Relaxed surfaces of La3Au4In7 (C2/m)

Miller indices refer to the conventional cell with roughly a = 17.4 Å, b = 4.7 Å, c = 10.5 Å, beta = 126.3°. A slab's termination, or an adsorbate's site, needn't be the most stable one. Unless it was free, the lattice is the bulk crystal's, which may come from another functional.

A (112) slab with N added as an adsorbate (12 Au, 21 In, 9 La and 1 N atoms), relaxed in RPBE with the first 23 atoms held:
43
Lattice="9.1651 0 0 3.725 13.7913 0 0 0 22.8415" pbc="T T F"
In 2.286 2.094 6.106
In 9.244 7.227 6.603
Au 1.699 4.685 6.939
Au 6.539 6.592 7.148
In 6.648 9.469 7.168
La 7.13 12.858 7.247
La 7.979 3.463 7.443
In 9.792 10.329 7.371
In 3.776 11.437 7.359
In 10.556 13.581 7.357
Au 4.878 1.888 7.657
In 4.548 4.713 7.658
La 3.263 7.933 7.759
Au 0.467 0.512 7.855
In 10.077 5.876 9.344
La 2.279 2.655 9.643
Au 5.116 10.113 9.726
Au 9.841 8.632 9.898
In 7.869 10.772 10.003
In 4.879 0.202 10.171
In 8.058 1.213 10.152
La 6.741 7.098 10.171
In 5.424 12.982 10.19
In 5.62 3.409 10.317
Au 3.64 5.547 10.451
Au 8.377 4.069 10.602
La 11.255 11.556 10.843
In 3.395 8.291 11.043
Au 0.138 0.131 12.518
La 10.166 6.166 12.628
Au 8.556 12.255 12.645
In 8.811 9.403 12.672
N 3.311 11.659 12.756
In 3.65 3.74 12.926
In 2.923 0.594 13.019
La 5.276 10.768 12.969
La 6.287 1.251 13.137
In 9.648 2.817 13.064
In 6.814 4.597 13.158
Au 6.908 7.46 13.192
Au 11.424 8.854 13.616
In 4.259 6.747 13.783
In 10.876 11.65 14.496

A (112) slab with N added as an adsorbate (12 Au, 21 In, 9 La and 1 N atoms), relaxed in RPBE with the first 23 atoms held:
43
Lattice="9.1651 0 0 3.725 13.7913 0 0 0 22.8415" pbc="T T F"
In 2.286 2.094 6.106
In 9.244 7.227 6.603
Au 1.699 4.685 6.939
Au 6.539 6.592 7.148
In 6.648 9.469 7.168
La 7.13 12.858 7.247
La 7.979 3.463 7.443
In 9.792 10.329 7.371
In 3.776 11.437 7.359
In 10.556 13.581 7.357
Au 4.878 1.888 7.657
In 4.548 4.713 7.658
La 3.263 7.933 7.759
Au 0.467 0.512 7.855
In 10.077 5.876 9.344
La 2.279 2.655 9.643
Au 5.116 10.113 9.726
Au 9.841 8.632 9.898
In 7.869 10.772 10.003
In 4.879 0.202 10.171
In 8.058 1.213 10.152
La 6.741 7.098 10.171
In 5.424 12.982 10.19
In 5.608 3.394 10.358
Au 3.659 5.583 10.422
Au 8.365 4.071 10.577
In 3.39 8.332 10.995
La 11.174 11.66 11.049
Au 0.394 0.122 12.478
La 10.212 6.239 12.598
In 8.897 9.391 12.668
In 3.645 3.849 12.932
La 5.489 10.547 12.922
Au 8.181 12.107 12.858
N 11.274 12.937 12.922
In 3.019 0.722 13.071
In 9.66 2.895 13.101
In 6.825 4.622 13.142
Au 6.952 7.492 13.183
La 6.474 1.024 13.26
Au 2.554 9.319 13.475
In 4.275 6.857 13.695
In 10.685 11.595 14.776

A (112) slab with O added as an adsorbate (12 Au, 21 In, 9 La and 1 O atoms), relaxed in RPBE with the first 23 atoms held:
43
Lattice="9.1651 0 0 3.725 13.7913 0 0 0 22.8415" pbc="T T F"
In 2.286 2.094 6.106
In 9.244 7.227 6.603
Au 1.699 4.685 6.939
Au 6.539 6.592 7.148
In 6.648 9.469 7.168
La 7.13 12.858 7.247
La 7.979 3.463 7.443
In 9.792 10.329 7.371
In 3.776 11.437 7.359
In 10.556 13.581 7.357
Au 4.878 1.888 7.657
In 4.548 4.713 7.658
La 3.263 7.933 7.759
Au 0.467 0.512 7.855
In 10.077 5.876 9.344
La 2.279 2.655 9.643
Au 5.116 10.113 9.726
Au 9.841 8.632 9.898
In 7.869 10.772 10.003
In 4.879 0.202 10.171
In 8.058 1.213 10.152
La 6.741 7.098 10.171
In 5.424 12.982 10.19
In 5.644 3.409 10.295
Au 3.642 5.52 10.459
Au 8.417 4.05 10.662
La 11.298 11.556 10.894
In 3.36 8.251 11.071
Au 0.347 0.397 12.393
In 8.86 9.374 12.627
La 10.164 6.132 12.651
Au 8.705 12.257 12.693
O 3.345 11.3 12.761
In 3.684 3.694 12.92
La 5.389 10.728 12.887
In 3.064 0.577 13.068
La 6.398 1.272 13.112
In 6.807 4.649 13.135
Au 6.867 7.541 13.177
In 9.685 2.94 13.383
In 4.267 6.682 13.746
Au 11.385 8.684 13.776
In 10.76 11.402 14.617

A (112) slab (12 Au, 21 In and 9 La atoms), relaxed in RPBE with the first 23 atoms held:
42
Lattice="9.1651 0 0 3.725 13.7913 0 0 0 22.8415" pbc="T T F"
In 2.286 2.094 6.106
In 9.244 7.227 6.603
Au 1.699 4.685 6.939
Au 6.539 6.592 7.148
In 6.648 9.469 7.168
La 7.13 12.858 7.247
La 7.979 3.463 7.443
In 9.792 10.329 7.371
In 3.776 11.437 7.359
In 10.556 13.581 7.357
Au 4.878 1.888 7.657
In 4.548 4.713 7.658
La 3.263 7.933 7.759
Au 0.467 0.512 7.855
In 10.077 5.876 9.344
La 2.279 2.655 9.643
Au 5.116 10.113 9.726
Au 9.841 8.632 9.898
In 7.869 10.772 10.003
In 4.879 0.202 10.171
In 8.058 1.213 10.152
La 6.741 7.098 10.171
In 5.424 12.982 10.19
In 5.612 3.417 10.34
Au 3.645 5.569 10.426
Au 8.367 4.084 10.61
La 11.201 11.548 10.693
In 3.4 8.32 10.995
Au 3.833 13.674 12.482
La 10.223 6.269 12.578
In 8.935 9.485 12.688
Au 8.574 12.3 12.672
In 3.686 3.88 12.947
La 5.495 10.718 12.898
In 2.907 0.618 12.98
In 9.7 2.755 12.971
La 6.339 1.328 13.094
In 6.832 4.719 13.169
Au 6.949 7.6 13.19
Au 2.611 9.513 13.399
In 4.246 6.987 13.739
In 11.168 12.1 14.237
